Relaxed structures: Fm-3m Ac(111) on R-3m KNdTe2(0001)

8 cells of Ac(111) on 6 of KNdTe2(0001), with [10-1] along [1-100]; the film is strained by −0.5% and −0.5% in the plane and +0.2% along its normal. The learned potential PET-MAD placed the film on the substrate, for up to three pairs of terminations. DFT then relaxed up to 6 Å on each side of the interface, with the rest of the substrate held and the rest of the film rigid, and the same atoms of each slab alone.

The interface (Ac32K18Nd18Te36), relaxed in r2SCAN+rVV10:
104
Lattice="-6.8934 -3.9799 0 6.8934 -11.9398 0 0 0 50.4" pbc="T T F"
K 2.275 -11.956 7.534
K -0.023 -7.976 7.534
K -2.321 -3.996 7.534
Te -0.024 -13.282 9.485
Te -2.321 -9.302 9.485
Te 2.321 -9.275 9.461
Te -4.619 -5.322 9.485
Te 0.023 -5.295 9.461
Te -2.275 -1.315 9.461
Nd -0.019 -10.626 11.298
Nd 4.612 -10.608 11.293
Nd -2.317 -6.646 11.298
Nd 2.315 -6.628 11.293
Nd -4.615 -2.666 11.298
Nd 0.017 -2.648 11.293
Te 2.298 -11.94 13.108
Te 0 -7.96 13.108
Te 4.596 -7.96 13.108
Te -2.298 -3.98 13.108
Te 2.298 -3.98 13.108
Te 0 0 13.108
K 0 -13.266 15.394
K -2.298 -9.287 15.394
K 2.298 -9.287 15.394
K -4.596 -5.307 15.394
K 0 -5.307 15.394
K -2.298 -1.327 15.394
Te 0 -10.613 17.68
Te 4.596 -10.613 17.68
Te -2.298 -6.633 17.68
Te 2.298 -6.633 17.68
Te -4.596 -2.653 17.68
Te 0 -2.653 17.68
Nd 2.298 -11.94 19.452
Nd 0 -7.96 19.452
Nd 4.596 -7.96 19.452
Nd -2.298 -3.98 19.452
Nd 2.298 -3.98 19.452
Nd 0 0 19.452
Te 0 -13.266 21.224
Te -2.298 -9.287 21.224
Te 2.298 -9.287 21.224
Te -4.596 -5.307 21.224
Te 0 -5.307 21.224
Te -2.298 -1.327 21.224
K 0 -10.613 23.51
K 4.596 -10.613 23.51
K -2.298 -6.633 23.51
K 2.298 -6.633 23.51
K -4.596 -2.653 23.51
K 0 -2.653 23.51
Te 2.298 -11.94 25.796
Te 0 -7.96 25.796
Te 4.596 -7.96 25.796
Te -2.298 -3.98 25.796
Te 2.298 -3.98 25.796
Te 0 0 25.796
Nd -0.029 -13.282 27.52
Nd -2.302 -9.287 27.526
Nd -4.603 -5.316 27.521
Nd 4.617 -13.245 27.585
Nd 2.328 -9.284 27.588
Nd 0.029 -5.286 27.603
Te -4.675 -2.704 29.246
Te -0.075 -10.662 29.265
Te -2.355 -6.659 29.303
Te 4.654 -10.576 29.373
Te 2.407 -6.585 29.425
Te 0.088 -2.588 29.413
K 2.271 -11.991 31.072
K 0.008 -7.99 31.084
K -2.331 -3.935 31.088
Ac -2.939 -10.793 33.184
Ac -6.327 -4.879 33.306
Ac -2.814 -6.875 34.011
Ac 0.595 -4.891 34.031
Ac 4.104 -10.751 34.112
Ac 0.524 -12.789 34.221
Ac 0.672 -8.947 34.499
Ac -2.949 -2.676 34.464
Ac -3.974 -8.829 37.106
Ac -0.479 -14.873 37.162
Ac -0.57 -6.749 37.24
Ac -3.964 -4.875 37.208
Ac -0.473 -2.859 37.199
Ac 2.837 -12.627 37.311
Ac -0.588 -10.822 37.29
Ac 3.006 -8.756 37.254
Ac 1.706 -14.702 40.584
Ac -1.741 -12.712 40.584
Ac 5.153 -12.712 40.584
Ac 1.706 -10.722 40.584
Ac -1.741 -8.732 40.584
Ac -5.188 -6.742 40.584
Ac 1.706 -6.742 40.584
Ac -1.741 -4.752 40.584
Ac 0.546 -12.696 43.679
Ac -2.901 -10.706 43.679
Ac 3.993 -10.706 43.679
Ac 0.546 -8.716 43.679
Ac -2.901 -6.726 43.679
Ac -6.347 -4.736 43.679
Ac 0.546 -4.736 43.679
Ac -2.9 -2.746 43.679

The strained slab of Fm-3m Ac(111) alone (Ac32), relaxed in r2SCAN+rVV10:
32
Lattice="-6.8934 -3.9799 0 6.8934 -11.9398 0 0 0 23.04" pbc="T T F"
Ac 1.156 -12.556 6.626
Ac -2.291 -10.566 6.626
Ac 4.603 -10.566 6.626
Ac 1.156 -8.576 6.626
Ac -2.291 -6.586 6.626
Ac -5.737 -4.596 6.626
Ac 1.156 -4.596 6.626
Ac -2.291 -2.606 6.626
Ac -0.063 -14.427 9.76
Ac 3.384 -12.437 9.76
Ac -0.063 -10.447 9.76
Ac -3.51 -8.457 9.76
Ac 3.384 -8.457 9.76
Ac -0.063 -6.468 9.76
Ac -3.51 -4.478 9.76
Ac -0.063 -2.488 9.76
Ac 2.246 -14.44 13.125
Ac -1.201 -12.45 13.125
Ac 5.693 -12.45 13.125
Ac 2.246 -10.46 13.125
Ac -1.201 -8.47 13.125
Ac -4.648 -6.481 13.125
Ac 2.246 -6.481 13.125
Ac -1.201 -4.49 13.125
Ac 1.086 -12.435 16.22
Ac -2.361 -10.445 16.22
Ac 4.533 -10.445 16.22
Ac 1.086 -8.455 16.22
Ac -2.361 -6.465 16.22
Ac -5.807 -4.475 16.22
Ac 1.086 -4.475 16.22
Ac -2.361 -2.485 16.22
